Relaxed structures from a DFT study of an O vacancy near the interface of amorphous Al2O3 on amorphous In3GaZn2O8

They can include metastable forms and reference structures, such as a clean host or a free molecule. Learned potentials proposed many of the starting structures, and made any amorphous part.

A reaction's end (Al52Ga10HIn30O157Zn20, charge +1), relaxed in HSE06:
270
Lattice="11 0 0 0 11 0 0 0 26.1985" pbc="T T T"
O 0.331 10.068 0.207
O 5.426 7.173 0.337
O 7.543 9.485 0.268
In 8.253 3.538 0.4
In 2.559 3.764 0.648
Zn 3.62 0.363 0.747
Zn 6.91 0.253 0.771
O 9.19 5.215 0.988
Ga 5.712 5.337 0.972
O 6.05 3.287 1.107
In 3.442 7.488 1.081
O 1.316 7.721 1.104
In 9.393 9.11 1.089
O 3.855 5.243 1.386
In 0.076 6.031 1.413
Zn 0.065 2.417 1.63
O 9.197 2.269 1.703
O 3.28 9.69 1.724
O 3.315 2.057 1.901
Zn 1.345 9.74 1.951
O 1.038 3.995 2.258
O 5.864 0.174 2.402
O 9.486 7.493 2.389
O 0.882 0.805 2.573
O 8.876 10.509 2.589
In 5.395 2.173 2.732
O 6.503 5.785 2.66
Zn 8.444 5.75 2.715
O 3.919 7.285 3.12
Zn 4.141 5.19 3.397
Ga 10.344 0.092 3.517
Ga 2.373 1.556 3.474
Zn 8.893 2.716 3.543
O 0.583 6.512 3.596
O 0.268 9.445 3.631
In 4.247 9.455 3.579
O 7.174 1.974 3.944
O 9.434 4.517 3.997
O 4.765 3.526 4.137
Ga 10.212 7.739 4.109
In 7.258 10.723 4.148
O 6.135 8.957 4.16
O 3.517 0.344 4.291
In 0.657 4.448 4.3
Zn 2.329 7.102 4.29
O 10.047 1.486 4.623
In 6.428 6.935 4.575
O 2.686 5.269 4.819
O 1.776 2.592 4.879
O 8.538 7.158 4.98
O 2.944 8.694 5.229
Zn 1.189 9.488 5.395
In 6.302 2.896 5.606
O 6.851 5.015 5.649
O 8.81 10.183 5.598
O 10.83 8.106 5.889
Zn 4.327 0.522 6.045
O 6.344 0.508 5.995
In 8.954 4.989 6.039
In 3.089 3.91 6.246
O 0.107 4.869 6.266
O 5.177 6.966 6.264
In 9.137 1.056 6.489
Zn 1.151 1.6 6.518
O 4.503 2.415 6.594
O 8.102 2.963 6.748
In 8.87 8.416 6.835
O 1.159 10.662 6.876
Zn 0.362 6.582 7.063
In 3.882 8.259 7.129
Zn 5.854 5.479 7.297
O 10.588 2.031 7.499
O 9.333 6.416 7.627
O 4.312 10.295 7.606
O 2.111 2.827 7.761
O 1.773 7.764 7.868
O 7.178 8.755 7.993
In 6.432 10.761 8.009
O 4.156 4.722 8.068
Ga 0.917 9.47 8.225
O 8.349 0.569 8.411
In 3.994 2.521 8.695
O 10.168 9.135 8.791
O 5.945 1.713 8.935
In 7.767 2.779 8.853
O 6.805 4.821 8.906
In 0.344 2.989 9.121
Zn 8.621 5.588 9.236
O 4.366 8.019 9.221
O 9.416 3.836 9.732
Zn 2.232 7.507 9.827
O 1.811 9.64 9.838
In 6.533 8.135 9.881
In 3.94 10.092 9.853
O 3.258 1.055 9.987
In 4.776 5.215 10.034
In 9.245 0.083 10.199
O 6.048 10.163 10.206
Ga 10.116 8.047 10.338
O 10.856 1.302 10.371
O 1.753 3.751 10.417
O 8.47 7.18 10.413
O 0.487 6.906 10.647
Zn 1.509 0.425 10.686
O 4.574 3.263 10.704
Zn 5.938 1.689 10.942
O 7.954 1.682 10.916
O 3.166 6.309 11.049
O 5.971 6.49 11.147
O 9.813 9.503 11.525
Ga 2.945 2.792 11.566
In 9.218 2.952 11.911
In 1.373 5.319 11.866
O 3.685 9.505 12.014
Zn 7.831 6.38 12.155
O 2.092 1.318 12.33
In 4.441 7.457 12.299
O 10.803 4.004 12.511
O 5.325 1.192 12.69
O 7.941 4.529 12.695
O 6.195 8.538 12.708
Zn 5.501 10.313 12.689
O 2.87 4.117 12.843
Ga 9.916 8.937 13.299
O 10.047 1.425 13.371
O 8.67 7.564 13.508
Ga 0.871 1.429 13.659
In 2.461 9.441 13.691
O 0.611 8.377 13.772
O 0.889 5.663 14.027
O 3.382 7.517 14.022
Al 0.008 4.187 14.235
Ga 5.885 1.895 14.262
O 5.574 3.756 14.282
Al 7.331 4.13 14.279
Zn 3.747 4.36 14.441
O 7.68 2.378 14.505
In 7.128 8.558 14.553
O 1.355 10.936 14.623
O 6.352 10.497 14.685
O 1.023 2.868 14.793
O 9.397 9.91 14.814
Al 0.747 7.072 14.974
In 9.171 1.078 15.251
O 9.623 4.388 15.33
O 7.288 5.562 15.402
O 3.072 9.358 15.766
O 4.038 5.742 15.932
O 10.189 7.224 15.868
Al 3.621 7.603 15.859
O 5.627 7.623 15.876
O 5.266 1.514 16.019
Al 8.969 5.924 15.996
O 1.918 6.868 16.243
Al 6.19 0.021 16.339
Al 9.758 8.939 16.281
Al 1.827 10.495 16.33
O 3.042 3.512 16.355
Al 5.749 5.798 16.404
Al 1.283 2.618 16.568
O 8.071 8.429 16.614
O 10.453 2.023 16.73
O 7.883 0.327 16.816
Al 2.406 5.203 16.772
O 2.1 1.114 16.934
Al 4.543 2.811 17.028
O 0.251 9.695 16.983
O 0.72 4.314 17.096
Al 9.828 3.624 17.254
O 5.732 4.145 17.266
Al 6.494 8.212 17.391
O 5.538 9.771 17.403
O 8.854 5.178 17.611
O 8.081 2.825 17.735
O 3.867 7.747 17.907
O 6.532 6.457 17.968
Al 7.29 4.329 18.087
Al 7.942 1.204 18.343
Al 4.085 9.416 18.344
O 2.56 10.221 18.252
O 4.195 1.997 18.531
O 2.573 5.348 18.526
Al 0.775 9.631 18.732
Al 2.522 1.099 18.786
O 1.448 2.584 18.844
O 10.185 3.499 19.119
Al 1.114 4.384 19.08
Al 2.747 7.004 19.061
H 8.045 8.682 19.135
O 6.481 0.599 19.153
O 1.299 8.011 19.224
O 7.075 8.575 19.204
O 10.06 9.132 19.387
O 0.777 0.252 19.546
O 9.275 0.89 19.454
Al 10.851 1.87 19.509
O 0.043 5.766 19.451
Al 7.198 6.628 19.654
O 7.469 4.713 19.825
Al 9.452 5.019 19.888
Al 10.634 7.44 19.925
Al 5.056 1.5 20.027
O 8.894 6.791 19.975
O 4.621 9.478 20.065
Al 6.373 10.065 20.346
Al 9.223 10.364 20.401
O 3.357 0.811 20.478
O 3.486 6.822 20.678
O 1.809 4.352 20.933
O 5.963 6.358 20.866
O 5.882 2.862 20.966
O 0.381 1.942 21.265
Al 6.118 4.613 21.32
Al 0.847 0.224 21.441
O 5.714 0.421 21.42
O 1.898 9.797 21.48
Al 3.667 10.291 21.488
O 9.816 4.663 21.599
O 0.068 7.432 21.644
Al 2.914 5.508 21.686
Al 4.958 7.576 21.699
O 10.264 10.517 21.79
O 6.286 8.838 21.871
Al 1.307 3.125 22.087
Al 6.554 1.758 22.287
O 4.335 4.582 22.275
Al 1.598 8.185 22.37
Al 0.07 5.776 22.508
O 3.613 8.559 22.527
Al 7.648 9.692 22.553
O 8.182 2.377 22.694
O 7.156 4.884 22.802
O 1.869 6.383 22.811
O 2.68 2.422 23.006
Al 8.822 4.184 22.994
O 3.964 10.978 23.24
O 0.605 4.103 23.335
O 0.969 0.405 23.407
O 7.113 0.154 23.546
Al 4.091 3.338 23.502
O 5.099 6.822 23.496
O 8.965 8.953 23.482
Al 10.431 10.061 23.472
O 5.546 2.333 23.671
O 9.733 5.909 23.724
Al 2.6 0.848 23.839
O 0.698 8.828 23.857
Al 6.46 5.869 24.114
Al 4.107 8.147 24.177
Al 8.536 1.548 24.25
Al 5.428 10.975 24.266
Al 9.195 7.413 24.395
O 9.824 0.377 24.61
O 9.339 3.402 24.619
O 7.484 7.163 24.791
O 5.383 9.255 24.772
Al 0.068 3.851 24.975
O 3.962 3.39 25.276
O 2.793 8.081 25.302
Al 0.52 0.616 25.389
O 6.384 4.694 25.437
O 2.333 0.583 25.52
O 7.438 1.859 25.622
Al 5.674 2.666 25.566
Al 0.97 8.419 25.61
O 5.187 0.832 25.816
O 10.208 7.79 25.779
Al 6.513 8.299 25.756
O 0.485 2.342 25.863
O 0.995 4.963 25.973
